Relaxed structures: amorphous SiO2/HfO2 with an oxide layer of 50% Ca and 50% Li

Each slab has the added oxide between SiO2 below and HfO2 above. Learned potentials melted, quenched and relaxed it. DFT then relaxed only its middle, for up to 12 steps.

A slab (Ca4Hf24Li4O102Si24), relaxed in r2SCAN:
158
Lattice="10.5 0 0 0 10.5 0 0 0 28" pbc="T T F"
O 8.869 8.301 5.25
O 10.175 5.834 5.371
O 0.759 0.532 5.508
O 6.502 7.397 5.497
O 6.655 10.052 5.5
O 6.299 2.237 5.636
O 0.396 3.266 5.553
O 8.28 4 5.652
O 0.887 8.255 5.812
Si 10.03 7.358 5.938
Si 7.415 8.677 5.894
Si 9.808 4.388 6.046
O 5.803 4.938 6.049
Si 6.811 3.659 6.243
Si 0.844 1.93 6.358
Si 6.358 0.833 6.481
Si 0.954 9.727 6.493
Si 6.037 6.415 6.692
O 2.39 1.992 6.921
O 4.859 0.7 7.197
O 2.43 9.941 7.161
O 4.779 7.23 7.334
O 7.738 0.859 7.38
O 9.678 7.114 7.501
O 7.6 8.695 7.537
O 10.159 9.803 7.515
Si 3.263 0.778 7.632
O 10.222 1.77 7.558
O 9.866 4.404 7.66
O 6.827 3.411 7.84
O 7.197 6.24 7.851
Si 9.21 0.554 8.027
Si 8.287 7.394 8.269
Li 0.4 5.796 8.421
O 2.878 5.903 8.402
O 4.265 3.652 8.659
Si 3.914 7.117 8.677
Li 10.282 3.178 8.864
O 3.344 0.788 9.209
Si 5.833 3.451 9.151
O 2.973 8.298 9.216
Si 3.126 4.575 9.331
O 9.147 0.394 9.63
O 1.692 3.888 9.635
O 5.034 6.836 9.835
O 8.421 7.519 9.83
O 5.6 2.012 9.902
O 0.461 8.014 10.044
O 6.202 4.574 10.264
Si 4.184 1.352 10.452
O 0.167 2.211 10.487
Si 2.017 8.339 10.586
O 3.701 4.908 10.809
Si 9.609 7.835 10.941
Ca 7.157 10.077 10.946
Si 1.533 2.937 11.021
Si 5.187 5.679 10.994
O 2.063 9.842 11.144
Si 9.604 1.111 11.183
O 3.007 2.212 11.189
O 4.85 0.257 11.445
O 8.136 1.399 11.673
O 2.36 7.258 11.674
O 9.007 9.05 11.744
O 9.755 6.5 11.847
O 0.015 0.645 12.433
O 1.243 3.721 12.372
O 5.245 6.115 12.499
Ca 2.781 5.573 12.929
Hf 1.881 10.389 13.06
Si 5.137 10.476 13.07
O 6.414 9.52 13.161
Si 9.685 6.189 13.437
O 8.432 5.167 13.633
O 3.82 9.77 13.634
O 5.439 1.467 13.72
O 2.131 1.666 13.842
Ca 8.912 9.703 13.909
O 0.583 5.57 13.999
O 0.91 9.255 14.24
Hf 0.972 3.144 14.386
O 9.544 7.467 14.413
Ca 4.954 7.81 14.598
O 8.02 1.281 14.693
O 2.975 6.819 14.845
Si 6.546 1.844 14.855
O 6.772 3.529 14.958
Si 8.249 4.353 15.001
O 2.556 3.957 15.091
Li 3.515 2.066 15.181
O 9.508 3.362 15.203
Hf 1.107 7.479 15.177
O 0.612 1.597 16.1
O 3.229 0.557 16.225
O 5.846 1.549 16.274
O 7.94 5.282 16.304
O 8.587 9.991 16.277
Hf 9.147 1.454 16.488
Hf 3.215 5.156 16.608
O 5.045 6.074 16.584
O 1.265 6.078 16.665
O 1.289 8.745 16.833
O 5.066 8.907 16.814
O 4.375 3.556 17.064
Hf 6.27 3.932 17.112
Hf 1.637 0.16 17.282
Hf 4.818 0.207 17.518
O 7.933 2.726 17.464
Hf 8.503 6.219 18.148
O 7.089 7.763 18.148
Hf 8.354 9.39 18.113
Hf 5.012 7.323 18.192
O 9.742 7.835 18.168
O 9.966 0.328 18.299
Hf 1.373 7.141 18.335
O 3.18 7.957 18.465
O 6.681 5.161 18.646
O 2.967 5.459 18.559
O 6.649 10.441 18.614
O 3.118 0.162 18.655
O 10.124 5.298 18.722
Li 8.676 2.781 19.117
O 1.375 1.387 20.29
O 4.879 1.382 20.289
O 8.383 1.386 20.294
O 1.379 6.638 20.302
O 4.881 6.633 20.299
O 8.386 6.635 20.298
O 1.382 4.111 20.498
O 4.878 4.106 20.488
O 8.384 4.109 20.493
O 1.383 9.358 20.49
O 4.884 9.356 20.484
O 8.387 9.358 20.487
Hf 3.132 5.224 20.785
Hf 6.631 5.224 20.779
Hf 10.133 5.227 20.786
Hf 3.133 10.473 20.769
Hf 6.635 10.473 20.773
Hf 10.134 10.477 20.776
Hf 1.38 2.635 21.88
Hf 4.879 2.635 21.875
Hf 8.381 2.638 21.88
Hf 1.384 7.891 21.885
Hf 4.885 7.889 21.88
Hf 8.386 7.889 21.88
O 3.129 1.342 22.241
O 6.63 1.342 22.246
O 10.131 1.345 22.25
O 3.133 3.784 22.312
O 6.628 3.784 22.303
O 10.13 3.786 22.312
O 3.133 6.596 22.256
O 6.636 6.593 22.25
O 10.133 6.597 22.26
O 3.136 9.038 22.303
O 6.635 9.036 22.301
O 10.135 9.04 22.308

A slab (Ca4Hf24Li4O102Si24), relaxed in r2SCAN:
158
Lattice="10.5 0 0 0 10.5 0 0 0 28" pbc="T T F"
O 4.819 0.511 5.262
O 2.461 5.691 5.425
O 5.513 8.206 5.413
O 1.726 8.403 5.528
O 7.354 10.024 5.529
O 10.147 10.12 5.502
O 2.208 0.648 5.59
O 3.628 3.132 5.616
O 5.112 5.533 5.602
O 7.657 6.452 5.567
O 10.402 6.494 5.795
Si 3.611 1.467 5.938
Si 5.764 9.775 5.857
Si 3.704 4.766 6.028
Si 6.106 6.777 6.005
Si 1.202 9.896 6.008
Si 1.471 6.856 6.063
Si 8.765 9.824 6.346
Si 8.962 6.721 6.537
O 8.879 8.307 6.942
O 8.666 0.412 7.536
O 3.866 1.414 7.538
O 5.441 9.821 7.464
O 3.632 4.993 7.649
O 6.324 6.992 7.611
O 1.096 9.805 7.612
O 8.414 3.063 7.684
O 1.766 6.825 7.672
O 8.94 5.704 7.817
Si 7.987 1.631 8.333
Si 5.03 0.634 8.355
O 6.371 1.542 8.405
Si 3.048 6.274 8.493
Si 8.961 4.293 8.614
O 0.525 1.421 8.679
O 4.09 7.516 8.692
O 0.04 3.918 8.974
Si 5.651 7.326 9.054
Si 0.815 10.374 9.068
Si 0.801 2.679 9.624
O 4.589 0.268 9.826
O 2.351 3.025 9.817
O 10.101 9.55 9.801
O 8.457 1.56 9.888
O 2.678 5.673 9.938
O 5.862 6.053 10.038
O 6.06 8.593 9.971
O 8.282 4.407 10.076
O 2 10.412 10.149
Si 2.967 4.245 10.645
O 4.574 3.903 10.765
Si 5.103 9.601 10.86
O 0.206 2.311 11.087
Si 9.216 1.718 11.294
Si 5.483 5.158 11.312
O 3.698 8.885 11.354
Si 9.921 9.309 11.406
Si 2.382 9.837 11.641
Si 8.333 4.405 11.719
O 9.337 0.278 12.021
O 0.936 9.089 12.047
O 5.914 10.331 12.001
O 2.379 4.398 12.147
O 6.788 4.717 12.132
O 8.915 8.318 12.092
O 8.496 2.821 12.243
O 9.248 5.428 12.475
O 4.572 5.809 12.476
Li 7.562 9.778 12.62
O 2.765 0.375 12.784
Ca 4.713 1.545 12.973
Si 3.502 4.848 13.31
Ca 0.521 5.989 13.826
Ca 7.919 7.028 13.753
O 4.047 3.508 13.973
Li 9.685 2.593 14.244
O 2.729 5.829 14.282
O 7.265 9.116 14.316
Ca 10.481 9.444 14.394
Li 3.081 9.934 14.535
O 1.875 8.33 14.732
O 5.098 0.355 14.821
O 4.843 8.191 14.818
O 10.357 4.174 14.925
Si 5.884 9.422 15.038
O 9.885 0.954 15.11
O 9.675 7.4 15.098
Li 2.572 2.996 15.309
Hf 3.256 7.34 15.626
O 3.106 10.127 16.461
O 6.404 5.612 16.626
O 1.163 2.511 16.749
O 3.725 2.56 16.719
O 3.673 5.541 16.672
O 1.155 6.022 16.699
O 6.072 9.616 16.688
O 6.213 2.412 16.81
Hf 10.457 4.252 16.842
O 0.39 9.491 16.914
Hf 4.711 0.786 16.99
Hf 10.185 0.998 17.005
Hf 10.209 7.5 17.026
Hf 5.043 4.176 17.175
O 9.111 2.832 17.428
O 9.203 5.666 17.612
O 3.144 7.798 17.684
O 8.416 8.003 17.777
O 8.497 0.452 18.025
Hf 7.355 6.141 18.229
Hf 2.141 9.565 18.163
Hf 7.445 2.266 18.333
Hf 2.443 5.915 18.329
Hf 2.414 2.495 18.387
Hf 7.172 9.413 18.363
O 3.467 0.725 18.627
O 1.067 4.248 18.732
O 3.675 4.181 18.742
O 6.072 0.705 18.794
O 0.927 0.817 18.761
O 6.459 4.197 18.78
O 0.912 7.673 18.804
O 6.143 7.696 18.867
O 2.127 2.466 20.443
O 2.122 5.964 20.442
O 2.128 9.479 20.444
O 7.38 2.466 20.461
O 7.375 5.969 20.46
O 7.383 9.475 20.461
O 10.097 2.466 20.647
O 4.849 5.97 20.646
O 10.095 5.965 20.643
O 10.1 9.467 20.648
O 4.854 2.468 20.653
O 4.855 9.471 20.652
Hf 0.715 0.718 20.929
Hf 5.969 0.719 20.946
Hf 0.711 4.216 20.926
Hf 5.965 4.218 20.943
Hf 0.71 7.716 20.925
Hf 5.964 7.719 20.944
Hf 3.374 2.467 22.033
Hf 8.631 2.463 22.043
Hf 3.373 5.967 22.031
Hf 8.629 5.964 22.042
Hf 3.377 9.471 22.032
Hf 8.634 9.466 22.044
O 2.083 0.722 22.404
O 7.338 0.718 22.422
O 2.08 4.219 22.4
O 7.333 4.217 22.417
O 2.08 7.72 22.394
O 7.334 7.718 22.417
O 4.524 0.718 22.465
O 9.781 0.715 22.464
O 4.52 4.221 22.461
O 9.777 4.215 22.461
O 4.519 7.718 22.462
O 9.777 7.712 22.459

A slab (Ca4Hf24Li4O102Si24), relaxed in r2SCAN:
158
Lattice="10.5 0 0 0 10.5 0 0 0 28" pbc="T T F"
O 3.666 2.724 5.332
O 3.032 5.545 5.256
O 1.016 7.548 5.29
O 10.329 9.98 5.481
O 8.821 7.913 5.557
O 4.324 0.111 5.717
O 6.169 8.656 5.681
O 1.853 0.997 5.864
O 6.963 6.157 5.921
Si 2.386 6.914 5.938
O 3.54 8.05 5.918
O 9.912 2.078 5.977
Si 3.625 4.202 6.022
Si 10.304 8.427 5.959
Si 3.38 1.358 6.184
Si 7.364 7.682 6.224
Si 0.332 0.782 6.299
Si 4.714 9.126 6.262
O 7.902 3.769 6.409
O 5.187 4.408 6.389
O 10.488 4.592 6.701
Si 9.413 3.357 6.844
Si 6.7 4.818 6.766
O 2.556 3.998 7.245
O 1.871 6.428 7.421
O 10.494 8.426 7.589
Si 1.29 4.928 7.657
O 3.558 1.579 7.791
O 7.48 7.823 7.824
O 0.295 0.471 7.903
O 4.841 9.188 7.863
O 4.371 6.216 8.185
O 9.469 2.91 8.405
O 6.757 5.049 8.378
Si 10.331 9.633 8.678
Li 3.206 7.383 8.784
O 4.723 3.605 9.005
Si 5.143 5.176 9.043
O 8.809 9.771 9.148
Si 4.232 2.079 9.174
O 0.806 4.647 9.157
Si 7.753 8.545 9.236
O 5.443 0.972 9.308
Si 5.131 9.881 9.322
Si 10.367 3.359 9.665
O 0.861 9.096 9.856
O 6.429 9.114 9.9
Li 7.851 5.408 10.02
O 0.669 2.105 10.211
O 8.409 7.42 10.202
O 3.893 9.53 10.29
O 3.26 1.856 10.422
O 5.119 5.67 10.619
O 9.427 4.141 10.721
O 2.577 6.913 10.691
Li 1.271 5.451 10.931
Si 1.445 8.133 11.049
Si 1.952 2.376 11.263
O 2.03 3.957 11.434
O 0.166 7.198 11.489
Si 4.02 6.386 11.65
Si 9.03 7.25 11.715
Si 3.859 9.303 11.956
O 8.285 5.842 12.053
O 4.58 7.835 12.093
O 2.2 9.026 12.158
Si 9.178 4.476 12.329
O 1.64 1.711 12.67
O 8.206 3.325 12.835
O 8.681 8.324 12.812
O 3.749 5.489 12.923
O 4.5 10.366 12.89
O 10.367 4.918 13.252
O 8.254 0.754 13.711
Ca 1.892 4.004 13.69
Si 8.351 2.275 14.121
Ca 0.542 0.632 14.251
Ca 5.222 4.328 14.321
Ca 6.015 0.292 14.416
Si 8.689 8.385 14.468
O 9.841 2.61 14.778
O 3.533 3.099 14.808
O 7.142 8.758 14.849
O 6.936 2.715 14.87
O 10.033 9.222 14.87
Li 9.544 5.227 15.036
O 9.05 7.013 15.309
O 1.475 1.58 16.411
O 1.419 4.127 16.506
O 1.663 6.888 16.492
O 4.953 6.898 16.497
O 1.698 9.403 16.534
O 4.973 9.444 16.519
O 5.115 1.606 16.566
O 5.21 4.173 16.592
O 8.606 4.186 16.595
O 8.507 1.536 16.698
Hf 3.278 2.792 16.713
Hf 10.475 8.19 16.697
Hf 6.623 8.211 16.795
Hf 10.272 2.747 16.877
Hf 6.812 2.745 16.98
Hf 3.298 8.044 16.997
O 8.534 9.028 17.011
Hf 1.539 5.444 18.03
O 6.968 6.553 17.95
O 10.174 6.555 17.972
Hf 1.562 0.228 18.097
Hf 5.017 0.252 18.14
Hf 5.066 5.477 18.074
Hf 8.56 0.153 18.181
Hf 8.581 5.364 18.19
O 3.267 1.339 18.28
O 10.325 1.311 18.364
O 3.301 4.095 18.426
O 3.297 6.595 18.407
O 6.786 1.298 18.46
O 10.475 9.276 18.53
O 10.323 4.043 18.588
O 6.816 4.068 18.613
O 3.321 9.3 18.595
O 6.621 9.278 18.564
O 1.55 5.194 20.246
O 5.059 5.194 20.242
O 8.555 5.193 20.245
O 1.553 10.447 20.245
O 5.06 10.449 20.24
O 8.563 10.443 20.249
O 1.554 2.67 20.434
O 5.056 2.673 20.435
O 8.554 2.666 20.434
O 1.558 7.922 20.437
O 5.062 7.924 20.425
O 8.564 7.919 20.437
Hf 3.304 3.79 20.727
Hf 6.808 3.79 20.729
Hf 10.303 3.789 20.727
Hf 3.311 9.041 20.723
Hf 6.814 9.042 20.724
Hf 10.31 9.042 20.735
Hf 1.556 1.205 21.826
Hf 5.058 1.207 21.824
Hf 8.556 1.205 21.83
Hf 1.555 6.456 21.826
Hf 5.057 6.459 21.819
Hf 8.557 6.454 21.827
O 3.305 5.17 22.191
O 6.808 5.168 22.197
O 10.305 5.165 22.197
O 3.311 7.609 22.248
O 6.806 7.609 22.249
O 3.312 10.417 22.191
O 6.808 10.418 22.193
O 10.311 10.417 22.206
O 3.305 2.358 22.254
O 6.806 2.359 22.259
O 10.304 2.357 22.255
O 10.308 7.607 22.262

A slab (Ca4Hf24Li4O102Si24), relaxed in r2SCAN:
158
Lattice="10.5 0 0 0 10.5 0 0 0 28" pbc="T T F"
O 9.397 2.346 5.222
O 8.346 4.826 5.229
O 0.727 4.237 5.256
Si 9.644 3.925 5.624
O 1.41 1.772 5.692
O 10.32 10.194 5.713
O 6.551 6.678 5.836
O 3.377 3.662 5.899
Si 10.37 1.303 6.008
Si 1.814 3.294 6.102
O 2.364 9.515 6.217
Si 7.235 5.285 6.346
O 4.699 8.564 6.441
O 6.019 4.172 6.491
Si 0.819 9.331 6.668
O 4.219 6.012 6.761
Si 5.361 7.169 6.828
Si 4.443 4.417 6.883
O 0.429 7.787 6.996
O 9.6 4.135 7.211
Si 3.451 9.07 7.345
O 9.992 1.498 7.59
O 1.483 3.366 7.7
O 7.773 5.666 7.855
O 2.749 7.837 8.183
O 0.869 9.965 8.168
Si 0.24 4.218 8.329
Si 1.226 7.245 8.345
O 4.053 10.207 8.348
O 4.112 3.984 8.408
O 0.948 5.666 8.441
O 5.928 7.349 8.356
O 8.446 8.025 8.674
Si 10.428 0.563 8.843
Si 7.378 6.857 8.836
O 0.407 7.881 9.598
O 9.297 10.174 9.572
O 10.21 4.032 9.822
Si 9.447 8.585 9.793
Si 4.816 4.05 9.874
O 6.44 3.871 10.041
Si 3.994 9.963 10.025
O 0.393 1.485 10.101
O 7.396 6.372 10.351
O 4.895 5.567 10.537
O 2.928 8.831 10.548
O 3.403 0.857 10.571
Li 3.337 6.424 10.773
O 5.376 9.617 10.842
O 4.142 3.183 11.038
Si 6.484 5.239 11.043
O 1.965 5.149 11.061
Si 0.503 4.599 11.156
O 9.058 8.215 11.309
Si 10.485 1.705 11.675
Si 3.963 1.784 11.771
O 10.02 5.728 11.856
O 0.331 3.258 12.116
Si 2.546 8.453 12.108
Si 10.037 7.333 12.243
O 0.998 8.005 12.212
O 9.005 1.551 12.277
Si 5.758 9.996 12.432
O 0.774 0.593 12.515
O 5.188 1.046 12.508
O 6.835 5.064 12.55
O 3.397 7.189 12.539
O 7.356 10.225 12.668
Li 2.396 5.653 12.81
O 2.882 1.991 12.973
O 2.867 9.77 13.021
Ca 8.559 4.008 13.379
Si 2.075 0.622 13.45
Si 8.155 0.869 13.56
O 5.443 8.926 13.59
O 9.509 7.424 13.746
O 7.481 2.182 14.142
Ca 7.561 8.404 14.403
O 1.831 5.592 14.546
Ca 3.761 7.399 14.795
O 8.731 10.429 14.778
O 1.862 0.835 14.996
O 9.37 5.143 15.14
Hf 0.377 6.783 15.196
O 1.713 8.375 15.225
Ca 2.642 3.475 15.278
Li 6.267 2.515 15.435
O 4.776 3.704 15.705
O 9.835 8.324 16.465
Hf 2.046 9.875 16.495
O 3.875 8.779 16.642
O 7.007 8.854 16.66
O 3.901 6.135 16.805
O 7.062 6.188 16.807
O 3.74 0.771 16.878
O 6.949 0.888 16.854
Hf 8.811 10.07 16.934
O 0.196 0.409 17.019
Hf 8.856 5.011 17.028
O 7.323 3.634 17.112
Hf 5.466 4.858 17.142
O 0.262 6.07 17.075
Hf 5.377 10.011 17.283
O 2.055 3.082 17.562
O 9.944 3.597 17.899
Li 1.254 4.763 17.988
O 1.762 8.649 18.15
Hf 3.567 7.369 18.349
Hf 0.279 1.907 18.375
Hf 3.57 2.08 18.396
Hf 6.999 2.148 18.41
Hf 7.107 7.531 18.398
Hf 0.031 7.597 18.402
O 5.189 3.341 18.489
O 8.784 8.824 18.648
O 8.83 1.092 18.734
O 5.366 8.643 18.712
O 8.817 6.193 18.826
O 5.403 0.839 18.899
O 5.419 6.129 18.907
O 1.974 0.899 18.968
O 1.948 6.211 18.973
O 0.135 2.085 20.535
O 3.641 2.082 20.533
O 7.141 2.083 20.534
O 0.133 7.337 20.548
O 3.64 7.333 20.545
O 7.141 7.335 20.547
O 0.143 4.81 20.741
O 3.643 4.808 20.737
O 7.144 4.808 20.739
O 0.141 10.057 20.734
O 3.642 10.055 20.731
O 7.143 10.055 20.734
Hf 1.892 0.671 21.016
Hf 5.394 0.67 21.017
Hf 8.892 0.673 21.019
Hf 1.892 5.923 21.03
Hf 5.394 5.922 21.03
Hf 8.892 5.926 21.034
Hf 0.142 3.334 22.122
Hf 3.643 3.333 22.119
Hf 7.144 3.332 22.122
Hf 0.141 8.59 22.129
Hf 3.642 8.588 22.126
Hf 7.142 8.588 22.128
O 1.891 2.04 22.487
O 5.392 2.039 22.488
O 8.891 2.04 22.494
O 1.889 7.294 22.501
O 5.391 7.293 22.502
O 8.889 7.294 22.509
O 1.893 9.735 22.547
O 5.391 9.735 22.548
O 1.896 4.48 22.553
O 5.393 4.479 22.552
O 8.894 4.481 22.554
O 8.892 9.737 22.55

A slab (Ca4Hf24Li4O102Si24), relaxed in r2SCAN:
158
Lattice="10.5 0 0 0 10.5 0 0 0 28" pbc="T T F"
O 9.19 0.723 5.271
O 6.332 1.3 5.251
O 3.861 0.31 5.414
O 1.359 10.039 5.497
O 3.289 8.157 5.678
O 3.444 5.372 5.83
Si 7.74 1.018 6.025
Si 10.483 0.13 6.142
Si 4.929 1.329 6.104
Si 2.856 9.693 6.06
O 4.402 2.863 6.184
Si 3.821 6.833 6.457
O 5.456 6.79 6.474
O 7.414 4.981 6.743
O 1.947 3.514 6.83
Si 3.469 4.04 6.78
O 8.003 7.577 6.84
O 7.447 10.14 6.807
O 0.426 1.409 7.013
O 7.867 2.301 7.011
O 9.841 3.925 6.978
O 9.927 9.384 7.016
Si 6.879 6.454 7.168
Si 0.567 2.962 7.404
Si 8.284 3.799 7.439
Si 8.409 9.022 7.445
O 5.157 0.792 7.638
O 3.045 9.826 7.69
O 3.082 6.84 7.935
O 3.98 4.497 8.285
O 5.314 8.679 8.458
Si 4.472 10.071 8.463
O 6.716 6.516 8.788
O 0.556 2.949 9.022
O 8.104 3.951 9.031
O 8.279 9.181 9.037
Si 3.058 6.474 9.535
Si 5.747 7.583 9.573
Si 9.714 3.508 9.82
Ca 5.561 4.112 9.76
O 4.32 0.194 9.972
O 4.619 6.556 10.096
O 0.078 8.806 10.083
O 2.367 5.179 10.24
O 2.445 7.82 10.258
Si 9.038 8.475 10.315
O 8.661 6.912 10.537
O 2.911 2.448 10.618
O 10.096 4.834 10.618
O 9.158 2.374 10.817
O 6.23 8.475 10.806
O 6.462 2.329 10.93
O 1.948 10.429 10.9
Li 5.984 0.561 10.958
Si 3.227 0.907 11.045
Si 1.443 8.857 10.992
Si 2.854 3.983 11.285
Si 7.791 2.8 11.642
Si 9.05 5.671 11.561
O 4.346 4.344 11.736
O 7.762 4.522 11.71
O 8.495 9.204 11.681
Si 6.967 8.788 12.247
O 1.708 3.913 12.448
O 3.95 0.887 12.489
O 1.039 8.609 12.506
O 6.462 10.247 12.722
Ca 5.838 5.482 13.034
O 9.509 6.161 12.967
O 8.048 2.138 13.095
O 6.802 7.529 13.163
Ca 9.97 10.211 13.171
Hf 5.361 0.939 13.922
Si 1.27 3.401 13.922
O 1.301 1.743 13.951
Ca 0.606 7.188 14.201
O 10.25 3.781 14.357
Li 8.137 7.033 14.398
O 5.808 2.76 14.542
O 9.351 8.624 14.573
Hf 8.381 3.241 14.738
O 7.349 4.867 14.75
O 2.303 4.002 15.003
O 4.937 5.892 15.012
O 9.801 0.689 15.296
Si 0.897 0.982 15.361
O 2.499 7.216 15.443
O 1.696 10.082 15.404
O 5.346 10.281 15.447
Si 3.869 6.627 15.997
Hf 5.689 4.208 16.081
O 7.649 2.902 16.549
Hf 9.324 9.209 16.457
O 1.202 2.037 16.588
O 7.662 7.745 16.618
O 0.348 7.688 16.739
O 4.317 7.977 16.843
O 4.356 2.774 16.872
Hf 2.48 3.765 16.98
Hf 2.135 8.879 17.027
Hf 6.086 9.199 17.024
O 3.839 5.365 17.081
O 7.815 10.231 17.211
O 1.131 4.905 17.695
O 6.595 5.056 17.696
O 0.289 10.042 17.711
O 2.745 0.12 18.049
Hf 4.323 1.44 18.446
Hf 7.904 3.518 18.393
Hf 0.427 6.541 18.442
Hf 7.653 6.72 18.364
O 5.52 10.431 18.416
Hf 0.831 1.244 18.48
O 9.084 5.206 18.474
Li 4.239 6.896 18.672
O 2.176 7.697 18.744
Li 7.36 0.364 18.943
O 9.563 2.376 18.852
O 2.461 2.594 18.858
O 6.066 7.829 18.869
O 9.329 7.814 18.921
O 6.094 2.613 18.967
O 0.708 1.305 20.558
O 4.204 1.306 20.56
O 7.707 1.305 20.559
O 0.708 6.556 20.562
O 4.205 6.555 20.563
O 7.704 6.557 20.563
O 0.705 3.827 20.751
O 4.206 3.828 20.756
O 7.706 3.828 20.754
O 0.706 9.077 20.754
O 4.209 9.08 20.752
O 7.705 9.077 20.757
Hf 2.455 2.709 21.044
Hf 5.955 2.71 21.044
Hf 9.456 2.709 21.043
Hf 2.457 7.96 21.047
Hf 5.955 7.958 21.049
Hf 9.456 7.959 21.048
Hf 0.706 0.044 22.14
Hf 4.207 0.044 22.141
Hf 7.706 0.043 22.142
Hf 0.706 5.293 22.142
Hf 4.205 5.293 22.145
Hf 7.706 5.293 22.142
O 2.454 1.333 22.516
O 5.957 1.328 22.511
O 9.456 1.329 22.512
O 2.456 6.584 22.519
O 5.953 6.579 22.519
O 9.456 6.58 22.517
O 2.453 4.142 22.57
O 5.957 4.138 22.573
O 9.456 4.14 22.571
O 2.457 9.394 22.569
O 5.955 9.387 22.578
O 9.457 9.39 22.574

A slab (Ca4Hf24Li4O102Si24), relaxed in r2SCAN:
158
Lattice="10.5 0 0 0 10.5 0 0 0 28" pbc="T T F"
O 3.067 4.83 5.241
O 4.667 7.1 5.309
O 5.625 4.54 5.361
O 2.52 8.545 5.436
O 5.421 1.825 5.621
O 1.335 2.779 5.65
O 0.708 10.421 5.693
Si 4.436 5.567 5.755
O 0.04 7.7 5.77
O 4.965 9.688 5.753
O 9.241 5.176 5.881
Si 4.02 8.399 6.045
O 3.071 0.876 6.142
O 7.597 3.036 6.12
Si 5.995 3.208 6.225
Si 1.106 8.886 6.153
Si 1.522 1.25 6.256
Si 2.011 4.146 6.283
Si 4.64 0.647 6.387
Si 10.241 6.297 6.548
O 1.077 5.396 6.737
Si 8.636 4.002 6.85
O 4.352 5.691 7.375
O 9.753 3.099 7.591
O 2.792 3.655 7.636
O 5.402 3.393 7.75
O 3.855 8.33 7.675
O 1.115 1.322 7.801
O 1.316 8.785 7.78
O 5.012 0.699 7.971
O 7.817 4.798 8.007
O 9.558 6.74 7.968
Si 4.153 4.334 8.234
Si 10.461 2.067 8.609
Si 2.661 8.774 8.697
Si 8.626 5.834 8.936
O 9.402 1.001 9.18
O 2.883 10.26 9.263
Si 4.274 0.587 9.395
O 0.635 2.88 9.819
O 4.013 4.756 9.761
O 7.464 6.596 9.788
O 2.606 7.691 9.852
O 3.861 2.024 10.053
O 9.63 5.285 10.144
Li 0.167 8.349 10.129
O 5.154 10.255 10.473
Si 9.167 0.363 10.696
O 9.198 9.263 10.718
Si 4.156 5.178 11.309
O 7.838 0.91 11.366
Si 0.508 2.415 11.357
Si 7.062 6.33 11.359
Li 7.293 9.461 11.402
O 0.024 0.903 11.516
O 5.491 6.032 11.515
Si 2.57 7.704 11.507
Si 3.49 2.334 11.615
Si 9.424 4.918 11.753
O 1.097 8.121 11.808
O 7.781 4.943 11.899
O 2.985 6.148 11.863
O 1.957 2.627 11.995
Si 4.637 10.082 12.036
O 9.952 3.401 12.1
O 4.186 3.737 12.097
O 3.68 8.765 12.093
O 7.494 7.571 12.255
O 3.896 1 12.435
O 10.049 5.792 12.921
Ca 9.745 8.117 12.868
O 5.914 9.966 12.95
Ca 7.249 1.384 13.446
O 8.552 10.01 13.97
Ca 6.575 8.272 14.166
O 5.84 3.083 14.293
Li 3.983 3.345 14.363
Ca 0.167 4.079 14.643
O 8.579 2.958 14.965
O 2.211 3.034 15.054
Hf 7.006 4.356 15.111
O 9.766 8.082 15.243
O 2.135 8.292 15.163
O 6.064 6.198 15.284
O 4.793 8.626 15.441
Si 9.024 9.545 15.404
Si 3.321 9.129 15.812
O 3.25 0.212 16.276
O 8.466 5.388 16.327
O 7.727 8.925 16.262
O 9.858 0.113 16.35
O 0.494 5.534 16.499
O 7.163 0.907 16.715
Hf 2.213 2.151 16.733
O 3.598 5.881 16.673
O 0.193 2.741 16.814
Hf 1.812 6.97 16.757
Hf 8.701 2.175 16.876
O 6.732 3.58 16.949
Hf 5.279 7.126 16.903
Hf 9.031 7.245 17.042
Li 5.642 2.055 17.063
O 3.993 2.941 17.227
O 3.246 8.436 17.398
O 0.495 8.169 17.634
O 7.111 6.929 17.695
Hf 7.203 9.992 18.14
Hf 0.181 4.423 18.234
Hf 7.397 4.985 18.231
O 5.507 8.885 18.15
Hf 3.563 4.61 18.269
Hf 10.49 9.975 18.297
O 8.863 3.501 18.432
Hf 3.89 10.149 18.36
O 1.907 3.4 18.46
O 8.829 8.816 18.525
O 1.914 0.489 18.587
O 5.428 0.847 18.74
O 8.96 0.843 18.712
O 5.344 5.626 18.655
O 1.944 5.978 18.696
O 9.225 6.003 18.758
O 0.205 4.81 20.383
O 3.702 4.808 20.384
O 7.202 4.809 20.382
O 0.204 10.06 20.381
O 3.702 10.058 20.382
O 7.204 10.059 20.379
O 0.205 2.087 20.575
O 3.704 2.086 20.576
O 7.204 2.086 20.575
O 0.205 7.337 20.576
O 3.704 7.335 20.579
O 7.205 7.335 20.575
Hf 1.954 0.973 20.866
Hf 5.453 0.973 20.865
Hf 8.954 0.974 20.864
Hf 1.953 6.222 20.868
Hf 5.454 6.222 20.867
Hf 8.955 6.223 20.866
Hf 0.205 3.558 21.965
Hf 3.704 3.558 21.967
Hf 7.204 3.558 21.966
Hf 0.204 8.81 21.966
Hf 3.705 8.808 21.966
Hf 7.205 8.809 21.963
O 1.951 4.853 22.342
O 5.454 4.854 22.341
O 8.954 4.852 22.339
O 1.952 10.104 22.339
O 5.455 10.104 22.338
O 8.952 10.103 22.336
O 1.955 2.411 22.39
O 5.454 2.413 22.39
O 8.954 2.411 22.389
O 1.954 7.662 22.391
O 5.456 7.664 22.389
O 8.954 7.662 22.391
